Relaxed crystal structures

PbCuI3 (C2/m), relaxed in r2SCAN+rVV10:
{"group": "C2/m", "cell": {"a": 19.184, "b": 4.463, "c": 8.726, "beta": 102.05}, "sites": [["Cu", "4i", 0.0792, 0, 0.8032], ["Pb", "4i", 0.1562, 0.5, 0.3159], ["I", "4i", 0.1704, 0, 0.0672], ["I", "4i", 0.1648, 0, 0.5963], ["I", "4i", 0.9895, 0.5, 0.2443]]}

Pb2BI7 (P1), relaxed in r2SCAN+rVV10:
{"group": "P1", "cell": {"a": 4.527, "b": 7.862, "c": 13.156, "alpha": 90.82, "beta": 92.68, "gamma": 90.21}, "sites": [["Pb", "1a", 0, 0, 0], ["Pb", "1a", 0.5005, 0.5005, -0.0052], ["B", "1a", 0.7506, 0.3368, 0.4743], ["I", "1a", 0.0214, 0.3424, 0.1406], ["I", "1a", 0.515, 0.8316, 0.1426], ["I", "1a", 0.9821, 0.6695, 0.8514], ["I", "1a", 0.4794, 0.1591, 0.8544], ["I", "1a", 0.5879, 0.1282, 0.3836], ["I", "1a", 0.6717, 0.5893, 0.4262], ["I", "1a", 0.9974, 0.2913, 0.6121]]}

PbCuI3 (P3m1), relaxed in r2SCAN+rVV10:
{"group": "P3m1", "cell": {"a": 4.382, "c": 10.646}, "sites": [["Pb", "1c", "2/3", "1/3", 0.1807], ["Cu", "1b", "1/3", "2/3", 0.6315], ["I", "1a", 0, 0, -0.0027], ["I", "1b", "1/3", "2/3", 0.3713], ["I", "1c", "2/3", "1/3", 0.6845]]}

PbCuI3 (R3m), relaxed in r2SCAN+rVV10:
{"group": "R3m", "cell": {"a": 4.382, "c": 32.095}, "sites": [["Pb", "3a", 0, 0, 0.3946], ["Cu", "3a", 0, 0, 0.8773], ["I", "3a", 0, 0, 0.0003], ["I", "3a", 0, 0, 0.7911], ["I", "3a", 0, 0, 0.5617]]}

Pb2CuI5 (P3m1), relaxed in r2SCAN+rVV10:
{"group": "P3m1", "cell": {"a": 4.436, "c": 17.775}, "sites": [["Pb", "1c", "2/3", "1/3", 0.1091], ["Pb", "1c", "2/3", "1/3", 0.7027], ["Cu", "1b", "1/3", "2/3", 0.3792], ["I", "1a", 0, 0, 0.0002], ["I", "1b", "1/3", "2/3", 0.2207], ["I", "1c", "2/3", "1/3", 0.4064], ["I", "1a", 0, 0, 0.594], ["I", "1b", "1/3", "2/3", 0.8134]]}

PbCuI3 (P-3m1), relaxed in r2SCAN+rVV10:
{"group": "P-3m1", "cell": {"a": 4.334, "c": 21.693}, "sites": [["Cu", "2d", "2/3", "1/3", 0.0359], ["I", "2d", "1/3", "2/3", 0.0834], ["I", "2c", 0, 0, 0.2367], ["Pb", "2d", "1/3", "2/3", 0.3293], ["I", "2d", "2/3", "1/3", 0.4218]]}

PbCuI3 (P63mc), relaxed in r2SCAN+rVV10:
{"group": "P6_3mc", "cell": {"a": 4.382, "c": 21.434}, "sites": [["Pb", "2a", 0, 0, 0.0913], ["Cu", "2b", "1/3", "2/3", 0.815], ["I", "2b", "1/3", "2/3", 0], ["I", "2b", "1/3", "2/3", 0.6859], ["I", "2a", 0, 0, 0.3415]]}
